Relaxed structures: P-6m2 WN(10-12) on Fd-3m Ge(100)

2 cells of WN(10-12) on 2 of Ge(100), with [10-1-1] along [001]; the film is strained by −0.6% and −0.9% in the plane and +0.9% along its normal. The learned potential PET-MAD placed the film on the substrate, for up to three pairs of terminations. DFT then relaxed up to 6 Å on each side of the interface, with the rest of the substrate held and the rest of the film rigid, and the same atoms of each slab alone.

The interface (32 Ge, 4 H, 20 N and 20 W atoms), relaxed in r2SCAN+rVV10:
76
Lattice="4.0008 4.0008 0 -4.0008 4.0008 0 0 0 50.4" pbc="T T F"
H -1.188 2.007 7.418
H 1.194 2.016 7.413
H -1.188 6.008 7.418
H 1.194 6.016 7.413
Ge 0.005 2.009 8.357
Ge 0.005 6.01 8.357
Ge 0.003 0.008 9.734
Ge 0.003 4.009 9.734
Ge -1.997 4.005 11.143
Ge 2.004 4.005 11.143
Ge -2 2.005 12.564
Ge 2.001 2.005 12.564
Ge 0 2 13.981
Ge 0 6.001 13.981
Ge 0 0 15.396
Ge 0 4.001 15.396
Ge -2 4.001 16.81
Ge 2 4.001 16.81
Ge -2 2 18.225
Ge 2 2 18.225
Ge 0 2 19.639
Ge 0 6.001 19.639
Ge 0 0 21.054
Ge 0 4.001 21.054
Ge -2 4.001 22.468
Ge 2 4.001 22.468
Ge -2 2 23.883
Ge 2 2 23.883
Ge -0.016 2.003 25.289
Ge 0.019 6.015 25.31
Ge 0.023 0.024 26.729
Ge 0.055 3.998 26.71
Ge -1.945 4.052 28.103
Ge 2.044 3.863 28.191
Ge 1.482 5.971 29.184
Ge -1.907 5.874 29.777
W 2.155 4.276 31.146
W 0.152 6.269 31.249
N 0.133 0.321 32.023
N -1.794 2.32 32.071
W 1.604 1.793 32.307
W -0.367 3.79 32.385
N 1.602 3.765 33.184
N -0.408 5.77 33.247
W -0.867 1.27 33.628
W -2.878 3.294 33.618
N 1.115 1.274 34.486
N -0.893 3.266 34.473
W 2.593 2.758 34.886
W 0.606 4.759 34.857
N 2.598 4.753 35.673
N 0.605 6.756 35.689
W 0.119 2.284 36.146
W -1.865 4.269 36.145
N 2.126 2.278 36.968
N 0.125 4.278 36.968
W 3.63 3.782 37.387
W 1.629 5.782 37.387
N -0.363 1.789 38.215
N -2.363 3.79 38.215
W 1.156 3.309 38.635
W -0.845 5.309 38.635
N 3.153 3.306 39.508
N 1.153 5.306 39.508
W 0.632 0.785 39.847
W -1.369 2.785 39.847
N 0.641 2.793 40.629
N -1.359 4.793 40.629
W 2.174 4.331 41.196
W 0.174 6.331 41.196
N 0.155 0.312 41.826
N -1.845 2.313 41.826
W 1.621 1.781 42.259
W -0.38 3.781 42.259
N 1.423 3.586 42.994
N -0.578 5.586 42.994

The strained slab of P-6m2 WN(10-12) alone (20 N and 20 W atoms), relaxed in r2SCAN+rVV10:
40
Lattice="4.0008 4.0008 0 -4.0008 4.0008 0 0 0 25.6" pbc="T T F"
W 2.098 4.252 6.955
W 0.097 6.252 6.955
N 0.185 0.338 7.629
N -1.816 2.338 7.629
W 1.619 1.771 8.006
W -0.381 3.772 8.006
N 1.578 3.73 8.848
N -0.423 5.73 8.848
W -0.873 1.28 9.254
W -2.873 3.28 9.254
N 1.112 1.264 10.134
N -0.888 3.265 10.134
W 2.607 2.759 10.518
W 0.606 4.759 10.518
N 2.608 4.761 11.306
N 0.608 6.761 11.306
W 0.123 2.277 11.798
W -1.877 4.277 11.798
N 2.13 2.282 12.615
N 0.129 4.283 12.615
W 3.634 3.786 13.034
W 1.633 5.787 13.034
N -0.359 1.794 13.863
N -2.359 3.794 13.863
W 1.16 3.313 14.283
W -0.841 5.313 14.283
N 3.157 3.31 15.156
N 1.157 5.311 15.156
W 0.636 0.789 15.495
W -1.365 2.79 15.495
N 0.645 2.797 16.276
N -1.355 4.798 16.276
W 2.178 4.335 16.844
W 0.178 6.336 16.844
N 0.159 0.317 17.474
N -1.841 2.317 17.474
W 1.624 1.785 17.907
W -0.376 3.785 17.907
N 1.427 3.59 18.642
N -0.574 5.59 18.642
